Relaxed structures: In0.6875Ga0.3125As/In0.25Al0.75As on InP(001)

Each layer is strained to the substrate's lattice, and an alloy is one quasirandom cell.

A superlattice of the two layers (Al17As48Ga6In25), relaxed in r2SCAN:
96
Lattice="8.3226 0 0 0 8.3226 0 0 0 34.9929" pbc="T T T"
In 8.292 4.154 0.735
Ga 4.202 0.009 0.763
In 8.3 0.01 0.795
In 4.193 4.154 0.785
As 2.204 0.01 2.213
As 6.131 0.019 2.277
As 6.257 4.144 2.335
As 2.069 4.155 2.27
In 2.124 2.079 3.836
In 2.126 6.247 3.817
In 6.207 6.247 3.829
In 6.204 2.078 3.89
As 8.321 6.256 5.324
As 0.016 2.072 5.376
As 4.174 6.142 5.446
As 4.148 2.187 5.497
Ga 4.174 4.188 6.931
In 8.304 4.187 6.914
In 4.177 8.306 6.908
In 8.301 8.303 6.91
As 6.136 4.163 8.441
As 2.182 4.261 8.362
As 2.078 8.227 8.418
As 6.238 0.003 8.497
In 2.109 2.088 9.827
Ga 6.2 2.08 9.836
Ga 2.117 6.244 9.817
Ga 6.21 6.245 9.825
As 0.006 6.22 11.12
As 8.221 2.102 11.212
As 4.16 6.336 11.231
As 4.25 1.982 11.321
In 4.171 4.184 12.721
Ga 4.177 8.298 12.742
In 8.313 8.296 12.717
In 8.309 4.188 12.756
As 2.177 8.316 14.192
As 6.151 8.294 14.203
As 2.099 4.163 14.276
As 6.221 4.182 14.286
In 2.128 2.064 15.811
In 6.2 2.063 15.774
In 2.129 6.254 15.823
In 6.2 6.254 15.825
As 8.306 2.159 17.302
As 8.315 6.16 17.329
As 4.186 2.069 17.439
As 4.177 6.25 17.467
Al 8.286 4.151 18.731
Al 4.199 0.006 18.794
In 8.28 0.006 18.774
Al 4.193 4.152 18.774
As 2.068 4.152 20.022
As 2.173 0.005 20.132
As 6.249 4.148 20.192
As 6.145 0.011 20.299
In 2.09 2.107 21.64
Al 6.229 2.099 21.635
In 2.091 6.213 21.624
Al 6.23 6.221 21.589
As 8.205 6.24 23.048
As 4.26 2.09 23.112
As 8.222 2.081 23.091
As 4.279 6.228 23.069
Al 4.206 4.177 24.414
Al 8.272 4.178 24.41
Al 4.209 8.303 24.42
Al 8.275 8.304 24.415
As 2.086 4.259 25.669
As 2.078 8.224 25.701
As 6.23 4.162 25.807
As 6.245 8.321 25.839
Al 2.095 6.222 27.149
In 2.099 2.097 27.16
Al 6.231 2.1 27.165
Al 6.232 6.222 27.163
As 8.314 6.131 28.477
As 4.175 6.235 28.543
As 4.276 2.085 28.637
As 8.214 2.189 28.572
Al 4.214 8.301 29.932
In 8.261 8.297 29.948
Al 4.205 4.181 29.952
Al 8.269 4.184 29.987
As 2.093 4.167 31.219
As 2.183 8.32 31.256
As 6.213 4.185 31.431
As 6.129 8.303 31.472
In 2.122 2.081 32.792
Al 6.206 2.076 32.798
In 2.123 6.244 32.806
Al 6.206 6.249 32.838
As 8.228 2.066 34.174
As 8.234 6.259 34.201
As 4.263 2.001 34.3
As 4.258 6.325 34.326
